Relaxed structures: Y(0001) on SrF2(111) (fluorite structure)

The metal film is strained to fit the substrate, and the learned potential PET-MAD placed it. DFT then relaxed the substrate's upper half and the film's two nearest planes, with the rest of the film rigid.

The strained film alone (36 Y atoms), relaxed in r2SCAN+rVV10:
36
Lattice="-10.1882 3.5293 0 -8.1506 -7.0586 0 0 0 30.6047" pbc="T T F"
Y -13.528 -4.762 16.441
Y -10.133 -5.916 16.477
Y -16.936 -3.601 16.482
Y -7.399 -3.562 16.465
Y -10.791 -2.397 16.458
Y -4.689 -1.195 16.471
Y -8.111 -0.032 16.486
Y -11.508 1.141 16.478
Y -14.211 -1.217 16.559
Y -8.089 -5.521 19.304
Y -11.483 -4.344 19.303
Y -14.884 -3.17 19.311
Y -5.367 -3.162 19.308
Y -8.762 -1.998 19.31
Y -12.155 -0.812 19.293
Y -2.654 -0.807 19.302
Y -6.053 0.367 19.3
Y -9.453 1.54 19.305
Y -10.126 -5.914 22.211
Y -13.522 -4.738 22.211
Y -16.918 -3.561 22.211
Y -7.409 -3.561 22.211
Y -10.805 -2.385 22.211
Y -14.201 -1.209 22.211
Y -4.693 -1.209 22.211
Y -8.089 -0.032 22.211
Y -11.485 1.144 22.211
Y -8.088 -5.522 25.053
Y -11.485 -4.346 25.053
Y -14.881 -3.169 25.053
Y -5.372 -3.169 25.053
Y -8.768 -1.993 25.053
Y -12.164 -0.816 25.053
Y -2.655 -0.817 25.053
Y -6.051 0.36 25.053
Y -9.447 1.536 25.053

The substrate's slab alone (42 F and 21 Sr atoms), relaxed in r2SCAN+rVV10:
63
Lattice="-10.1882 3.5293 0 -8.1506 -7.0586 0 0 0 30.6047" pbc="T T F"
F -12.219 -4.706 5.5
F -8.144 -4.706 5.5
F -14.257 -1.177 5.5
F -10.181 -1.177 5.5
F -6.106 -1.177 5.5
F -2.031 -1.177 5.5
F -8.144 2.352 5.5
Sr -10.184 -5.882 6.324
Sr -16.297 -2.353 6.324
Sr -12.222 -2.353 6.324
Sr -8.146 -2.353 6.324
Sr -4.071 -2.353 6.324
Sr -10.184 1.176 6.324
Sr -6.109 1.176 6.324
F -18.333 -3.529 7.172
F -14.258 -3.529 7.172
F -10.183 -3.529 7.172
F -6.107 -3.529 7.172
F -12.22 0.001 7.172
F -8.145 0.001 7.172
F -4.07 0.001 7.172
F -10.187 -5.883 8.812
F -16.3 -2.354 8.812
F -12.224 -2.354 8.812
F -8.149 -2.354 8.812
F -4.074 -2.354 8.812
F -10.187 1.176 8.812
F -6.111 1.176 8.812
Sr -14.263 -3.529 9.662
Sr -10.188 -3.529 9.662
Sr -6.113 -3.529 9.662
Sr -12.226 0 9.662
Sr -8.151 0 9.662
Sr -4.075 0 9.662
Sr 0 0 9.662
F -12.225 -4.706 10.514
F -8.149 -4.706 10.514
F -14.262 -1.176 10.514
F -10.187 -1.176 10.514
F -6.112 -1.176 10.514
F -2.036 -1.176 10.514
F -8.149 2.353 10.514
F -14.262 -3.533 12.153
F -10.187 -3.533 12.153
F -6.111 -3.533 12.153
F -12.224 -0.004 12.153
F -8.149 -0.004 12.153
F -4.074 -0.004 12.153
F -10.187 3.525 12.153
Sr -12.226 -4.708 13.002
Sr -8.151 -4.708 13.002
Sr -14.264 -1.179 13.002
Sr -10.189 -1.179 13.002
Sr -6.114 -1.179 13.002
Sr -2.038 -1.179 13.002
Sr -8.151 2.35 13.002
F -10.188 -5.885 13.824
F -16.301 -2.355 13.824
F -12.226 -2.355 13.824
F -8.15 -2.355 13.824
F -4.075 -2.355 13.824
F -10.188 1.174 13.824
F -6.113 1.174 13.824

The strained film alone (36 Y atoms), relaxed in r2SCAN+rVV10:
36
Lattice="-10.1882 3.5293 0 -8.1506 -7.0586 0 0 0 30.6047" pbc="T T F"
Y -9.894 -6.247 16.055
Y -13.29 -5.07 16.055
Y -16.686 -3.894 16.055
Y -7.177 -3.894 16.055
Y -10.573 -2.717 16.055
Y -13.969 -1.541 16.055
Y -4.46 -1.541 16.055
Y -7.856 -0.365 16.055
Y -11.252 0.812 16.055
Y -7.854 -5.846 18.842
Y -11.25 -4.669 18.842
Y -14.646 -3.493 18.842
Y -5.137 -3.493 18.842
Y -8.533 -2.316 18.842
Y -11.929 -1.14 18.842
Y -2.42 -1.14 18.842
Y -5.816 0.037 18.842
Y -9.212 1.213 18.842
Y -9.895 -6.239 21.762
Y -13.291 -5.063 21.762
Y -16.687 -3.886 21.762
Y -7.178 -3.887 21.762
Y -10.574 -2.71 21.762
Y -13.97 -1.534 21.762
Y -4.461 -1.534 21.762
Y -7.857 -0.357 21.762
Y -11.253 0.819 21.762
Y -7.857 -5.847 24.604
Y -11.253 -4.671 24.604
Y -14.649 -3.494 24.604
Y -5.14 -3.494 24.604
Y -8.536 -2.318 24.604
Y -11.932 -1.142 24.604
Y -2.423 -1.142 24.604
Y -5.819 0.035 24.604
Y -9.216 1.211 24.604
